Relaxed point defects in Sn4B2O11 (P-1)

Each is one defect in a periodic cell, named by the atoms that it adds and removes. Nearby atoms may have rearranged, and its site needn't be the most stable one. Unless it was free, the lattice is the bulk crystal's, which may come from another functional.

Sn in place of one O atom (B16O87Sn33, charge +3, atomic moments summing to 0.7 μB), loosely relaxed in r2SCAN:
136
Lattice="6.7068 -6.4306 0.0366 -6.7174 -6.4423 -0.0945 0.583 -0.0802 -18.0472" pbc="T T T"
O 2.243 -9.716 -17.678
O -4.468 -6.526 -17.733
O 2.258 -6.513 -17.662
O 2.259 -3.296 -17.654
Sn -1.129 -9.74 -16.505
Sn -1.129 -6.522 -16.474
Sn -4.484 -4.909 -16.454
Sn -1.124 -3.302 -16.464
O 0.172 -11.349 -16.444
Sn -4.479 -8.142 -16.443
O -2.426 -8.133 -16.435
O 0.175 -8.13 -16.404
Sn 2.233 -8.121 -16.363
O 4.286 -8.124 -16.362
Sn 5.586 -6.515 -16.432
O -2.43 -4.91 -16.449
O 0.168 -4.912 -16.398
Sn 2.231 -4.91 -16.352
O 0.181 -1.693 -16.38
O 4.291 -4.908 -16.348
O -4.467 -6.499 -15.121
O 2.177 -6.525 -15.054
O 2.231 -9.774 -15.046
O 2.178 -3.302 -15.046
O -1.106 -9.748 -14.425
O -1.204 -6.515 -14.387
O -1.196 -3.336 -14.375
O 5.615 -6.535 -14.349
Sn -1.193 -11.371 -13.212
Sn -1.221 -8.15 -13.175
O -3.236 -8.144 -13.185
Sn -1.218 -1.715 -13.156
O 0.903 -11.357 -13.072
O 3.472 -8.158 -13.124
Sn -4.619 -6.622 -13.114
Sn -1.131 -4.93 -13.118
O 3.513 -4.925 -13.149
Sn 2.078 -9.662 -13.016
O 0.815 -8.08 -13.027
Sn 2.217 -6.508 -12.993
O 0.873 -4.917 -12.995
Sn 2.214 -3.337 -12.986
O 0.826 -1.745 -13.003
O -1.278 -9.785 -11.822
O -1.281 -6.557 -11.737
O 5.374 -6.549 -11.744
O -1.212 -3.286 -11.716
O -4.282 -6.485 -11.148
O 2.413 -9.851 -11.034
O 2.469 -6.626 -11.01
O 2.526 -3.393 -11.001
B -0.862 -9.65 -10.496
B -0.76 -6.438 -10.453
B -0.663 -3.142 -10.453
B 5.776 -6.422 -10.415
O 0.244 -12.184 -10.343
O 0.302 -8.939 -10.316
O 0.388 -5.744 -10.255
B -5.188 -6.226 -10.204
O 0.484 -2.444 -10.243
B 1.606 -9.341 -10.093
B 1.714 -6.147 -10.034
B 1.805 -2.883 -10.018
O -1.612 -10.099 -9.471
O -1.503 -6.878 -9.382
O 5.047 -6.894 -9.388
O -1.345 -3.628 -9.363
O -4.771 -6.388 -8.875
O 2.054 -9.262 -8.764
O 2.172 -6.078 -8.719
O 2.298 -2.77 -8.711
B -1.165 -10.032 -8.154
B -0.943 -6.927 -8.111
B 5.46 -6.845 -8.058
B -0.769 -3.526 -8.084
Sn -3.085 -4.893 -8.048
O 0.159 -10.451 -7.948
O 0.335 -7.362 -7.918
O 0.475 -4.019 -7.901
B -5.523 -6.722 -7.778
O 0.032 -0.942 -7.825
B 1.252 -9.682 -7.726
B 1.462 -6.568 -7.691
B 1.624 -3.29 -7.673
O -1.89 -9.508 -7.174
O -1.688 -6.365 -7.124
O 4.734 -6.315 -7.089
O -1.663 -3.216 -7.125
O -4.959 -6.45 -6.527
O 1.764 -9.595 -6.426
O 1.819 -6.395 -6.363
O 1.958 -3.152 -6.337
O -2.966 -4.812 -5.276
O -0.334 -11.24 -5.182
Sn -1.674 -9.62 -5.173
O -0.304 -8.026 -5.121
Sn 5.045 -6.406 -5.095
O -0.302 -4.802 -5.099
Sn -1.605 -3.18 -5.066
O -0.297 -1.58 -5.091
Sn 1.677 -11.224 -5.012
O -2.942 -7.971 -5.047
Sn 1.733 -8.007 -4.98
O 3.764 -8.046 -5.024
Sn -1.598 -6.419 -5.044
Sn 1.747 -4.789 -4.971
O 3.763 -4.791 -4.941
Sn 1.744 -1.572 -4.944
O 1.721 -9.638 -3.767
O -4.992 -6.392 -3.826
O 1.69 -6.407 -3.739
O 1.684 -3.187 -3.725
O -1.625 -9.628 -3.11
O -1.647 -6.394 -3.036
O 5.086 -6.421 -3.034
O -1.654 -3.224 -3.046
O 0.393 -11.248 -1.758
O -3.722 -8.032 -1.789
Sn -1.665 -8.047 -1.775
Sn 1.69 -9.637 -1.678
O 0.393 -8.031 -1.738
O 2.991 -8.032 -1.722
Sn 5.049 -8.019 -1.723
Sn -5.02 -6.426 -1.731
Sn 1.695 -6.421 -1.656
O -3.717 -4.817 -1.743
Sn -1.656 -4.811 -1.713
O 0.396 -4.813 -1.699
O 2.994 -4.811 -1.712
Sn 5.049 -4.811 -1.734
O 0.399 -1.592 -1.714
Sn 1.696 -3.204 -1.646
O -1.686 -9.661 -0.494
O -1.681 -6.447 -0.46
O 5.03 -6.418 -0.419
O -1.676 -3.192 -0.449

Sn in place of one O atom (B16O87Sn33, charge +5, atomic moments summing to 0.9 μB), loosely relaxed in r2SCAN:
136
Lattice="6.7068 -6.4306 0.0366 -6.7174 -6.4423 -0.0945 0.583 -0.0802 -18.0472" pbc="T T T"
O 2.257 -9.735 -17.66
O -4.434 -6.547 -17.732
O 2.267 -6.523 -17.629
O 2.273 -3.325 -17.625
Sn -1.114 -9.764 -16.507
Sn -1.135 -6.541 -16.498
Sn -4.482 -4.93 -16.474
Sn -1.12 -3.311 -16.471
O 0.171 -11.379 -16.416
O 0.169 -8.146 -16.367
Sn 2.221 -8.149 -16.377
Sn 5.584 -6.536 -16.426
O 0.175 -1.704 -16.367
Sn 2.23 -1.725 -16.37
O -2.426 -8.167 -16.336
O 4.276 -8.142 -16.271
O -2.428 -4.921 -16.333
O 0.166 -4.931 -16.349
Sn 2.225 -4.921 -16.343
O 4.289 -4.923 -16.229
O -4.535 -6.535 -15.156
O 2.14 -9.79 -15.014
O 2.182 -6.563 -15.042
O 2.148 -3.311 -14.991
O -0.964 -9.812 -14.376
O -1.135 -6.549 -14.381
O -1.077 -3.309 -14.354
O 5.629 -6.57 -14.269
Sn -1.104 -8.178 -13.209
Sn -4.339 -6.622 -13.206
Sn -1.13 -4.936 -13.181
O -3.134 -8.22 -13.122
Sn 2.237 -6.551 -13.055
Sn 5.484 -4.966 -13.1
O 3.486 -4.943 -13.078
Sn -1.114 -1.738 -13.093
Sn 2.213 -9.772 -13.001
O -3.197 -4.936 -13.046
O 3.517 -8.182 -12.895
O 0.892 -4.988 -12.894
Sn 2.187 -3.342 -12.942
O 0.922 -8.145 -12.831
O 0.939 -1.637 -12.817
O 0.884 -11.564 -12.671
O -1.255 -9.799 -11.799
O -1.247 -6.577 -11.771
O -1.248 -3.355 -11.752
O 5.243 -6.495 -11.585
O -3.877 -6.511 -10.883
O 2.412 -3.374 -10.933
O 1.945 -9.998 -10.828
O 2.924 -6.447 -10.787
B -0.96 -9.661 -10.47
B 4.337 -6.606 -10.511
B -0.708 -6.499 -10.529
Sn 1.001 -11.958 -10.438
O 0.579 -6.115 -10.371
B -0.816 -3.237 -10.424
O 0.304 -2.497 -10.198
O 0.028 -8.723 -10.136
B 1.622 -2.879 -9.975
B 1.338 -9.145 -9.916
B 1.873 -6.138 -9.882
B -3.239 -6.429 -9.676
O -1.478 -10.436 -9.489
O -1.774 -6.625 -9.458
O -1.541 -3.808 -9.435
O 4.812 -6.966 -9.322
O 1.961 -8.881 -8.716
O 2.099 -2.71 -8.668
O -4.07 -6.06 -8.643
O 2.168 -5.956 -8.588
O 0.38 -0.297 -8.525
B -0.959 -10.21 -8.163
B 5.625 -6.714 -8.222
O 0.439 -10.55 -8.145
B -1.066 -3.655 -8.1
O 0.108 -6.984 -8
B -1.196 -6.677 -8.002
O 0.27 -4.046 -7.942
B -5.171 -6.461 -7.849
B 1.412 -9.629 -7.7
B 1.392 -3.301 -7.655
B 1.297 -6.408 -7.622
O -1.64 -9.634 -7.217
O -1.846 -3.168 -7.16
O -2.024 -6.356 -7.077
O 5.157 -6.344 -7.079
O -5.094 -6.463 -6.515
O 1.745 -9.577 -6.395
O 1.707 -6.389 -6.326
O 1.8 -3.195 -6.345
Sn -1.673 -9.634 -5.16
O -0.353 -8.009 -5.158
O -0.336 -11.233 -5.148
O -2.997 -8.04 -5.094
Sn -1.7 -6.414 -5.068
Sn 5.065 -6.412 -5.065
O -3.022 -4.802 -5.058
O -0.359 -4.817 -5.132
Sn -1.693 -3.197 -5.135
O -0.335 -1.613 -5.143
Sn 1.671 -11.229 -4.989
O 3.723 -7.993 -5.043
O 3.741 -4.808 -5.045
Sn 1.687 -7.992 -4.937
Sn 1.694 -4.795 -4.932
Sn 1.691 -1.605 -4.948
O 1.655 -9.624 -3.752
O -5.049 -6.431 -3.829
O 1.663 -6.401 -3.7
O 1.664 -3.2 -3.704
O -1.649 -9.645 -3.092
O -1.655 -3.211 -3.066
O -1.659 -6.429 -3.045
O 5.077 -6.43 -3.015
O -3.737 -8.05 -1.766
Sn -1.678 -8.054 -1.779
O -3.736 -4.826 -1.753
Sn -1.676 -4.818 -1.763
O 0.38 -11.26 -1.711
Sn 1.676 -9.648 -1.685
O 0.378 -8.04 -1.677
O 2.974 -8.041 -1.694
Sn 5.035 -8.042 -1.727
Sn -5.031 -6.44 -1.745
O 0.378 -4.822 -1.66
O 2.982 -4.821 -1.681
Sn 5.04 -4.826 -1.721
O 0.386 -1.607 -1.66
Sn 1.681 -6.427 -1.634
Sn 1.682 -3.218 -1.641
O -1.708 -9.672 -0.476
O -1.713 -6.445 -0.458
O 4.993 -6.437 -0.397
O -1.708 -3.221 -0.443

Sn in place of one B atom (B15O88Sn33, charge +1), loosely relaxed in r2SCAN:
136
Lattice="6.7068 -6.4306 0.0366 -6.7174 -6.4423 -0.0945 0.583 -0.0802 -18.0472" pbc="T T T"
O 2.278 -9.76 -17.681
O -4.43 -6.581 -17.726
O 2.277 -6.552 -17.651
O 2.284 -3.357 -17.631
O 0.194 -11.4 -16.455
Sn -1.104 -9.792 -16.48
Sn -1.108 -6.57 -16.473
Sn -4.464 -4.959 -16.466
Sn -1.1 -3.353 -16.456
O -2.407 -8.185 -16.415
O 0.193 -8.177 -16.42
Sn 2.247 -8.166 -16.371
Sn 5.61 -6.568 -16.395
O -2.411 -4.96 -16.413
O 0.191 -4.965 -16.404
O 0.2 -1.746 -16.393
O 4.303 -8.175 -16.347
Sn 2.247 -4.967 -16.324
O 4.309 -4.96 -16.33
Sn 2.254 -1.761 -16.335
O -4.499 -6.562 -15.168
O 2.21 -9.804 -15.094
O 2.221 -6.591 -15.031
O 2.206 -3.369 -15.031
O -1.046 -9.819 -14.408
O -1.113 -6.573 -14.397
O -1.13 -3.372 -14.382
O 5.619 -6.579 -14.32
O -3.158 -8.238 -13.285
Sn -1.141 -11.414 -13.15
Sn -1.139 -8.196 -13.172
Sn -4.456 -6.642 -13.165
Sn 2.221 -9.804 -13.065
O -3.182 -4.969 -13.075
Sn -1.128 -4.976 -13.136
O 3.549 -4.992 -13.069
Sn -1.134 -1.771 -13.12
O 0.901 -1.777 -13.053
O 0.923 -11.425 -12.979
O 0.907 -8.211 -13.017
O 3.529 -8.229 -13.043
Sn 2.241 -6.59 -12.959
O 0.906 -4.985 -13.014
Sn 2.244 -3.383 -12.952
O -1.267 -9.764 -11.793
O -1.228 -6.584 -11.771
O 5.471 -6.597 -11.719
O -1.244 -3.379 -11.747
O -4.22 -6.887 -11.193
O 2.398 -6.738 -10.957
O 2.442 -3.443 -10.964
O 2.247 -9.956 -10.872
B -0.879 -9.569 -10.463
B -0.803 -6.387 -10.447
B 5.802 -6.297 -10.398
B -0.795 -3.225 -10.421
O -0.041 -11.684 -10.344
O 0.264 -8.771 -10.286
O 0.36 -5.692 -10.268
Sn -4.791 -5.413 -10.159
O 0.356 -2.532 -10.238
B 1.531 -9.139 -9.964
B 1.656 -6.134 -10.018
B 1.672 -2.925 -10.004
O -1.678 -9.836 -9.414
O 5.239 -6.935 -9.359
O -1.61 -6.73 -9.416
O -1.57 -3.68 -9.407
O 2.026 -9.067 -8.686
O 2.112 -6.036 -8.709
O 2.122 -2.834 -8.686
O -4.372 -5.45 -8.27
B -1.212 -9.873 -8.11
B 5.796 -6.759 -8.09
B -1.155 -6.738 -8.092
B -1.112 -3.606 -8.083
O 0.489 -0.508 -8.135
O 0.123 -10.258 -7.922
O 0.163 -7.135 -7.883
O 0.211 -3.99 -7.865
B 1.301 -9.632 -7.655
B 1.35 -6.49 -7.688
B 1.38 -3.305 -7.662
B -5.204 -6.301 -7.608
O -1.993 -9.543 -7.095
O -1.956 -6.376 -7.101
O 5.054 -6.408 -7.059
O -1.903 -3.166 -7.115
O 1.784 -9.609 -6.356
O 1.82 -6.406 -6.372
O -4.971 -6.433 -6.269
O 1.811 -3.187 -6.331
O -0.314 -11.249 -5.108
Sn -1.668 -9.657 -5.134
O -0.321 -8.048 -5.12
Sn -1.663 -6.445 -5.125
Sn 5.085 -6.436 -5.068
O -0.321 -4.838 -5.109
Sn -1.659 -3.22 -5.129
O -0.302 -1.634 -5.09
Sn 1.723 -8.015 -4.987
O 3.755 -8.022 -4.962
O -2.969 -4.821 -4.971
Sn 1.725 -4.817 -4.985
Sn 1.715 -11.233 -4.926
O -2.972 -8.045 -4.949
O 3.759 -4.844 -4.945
Sn 1.724 -1.62 -4.887
O 1.682 -9.619 -3.72
O -5.053 -6.441 -3.739
O 1.671 -6.424 -3.726
O 1.684 -3.249 -3.686
O -1.617 -9.678 -3.068
O -1.613 -6.452 -3.058
O -1.616 -3.234 -3.051
O 5.115 -6.448 -2.995
O -3.713 -8.082 -1.756
Sn -1.659 -8.072 -1.779
Sn -1.656 -4.85 -1.768
O 0.402 -11.277 -1.686
Sn 1.7 -9.661 -1.67
O 0.395 -8.06 -1.677
O 3.002 -8.055 -1.692
Sn 5.058 -8.066 -1.713
Sn -5.012 -6.47 -1.705
Sn 1.697 -6.455 -1.659
O 0.398 -4.851 -1.658
O 3.005 -4.853 -1.672
O -3.715 -4.848 -1.742
Sn 5.062 -4.849 -1.69
Sn 1.703 -3.247 -1.624
O 0.404 -1.642 -1.65
O -1.684 -9.688 -0.467
O -1.693 -6.469 -0.459
O 5.037 -6.468 -0.387
O -1.685 -3.253 -0.444
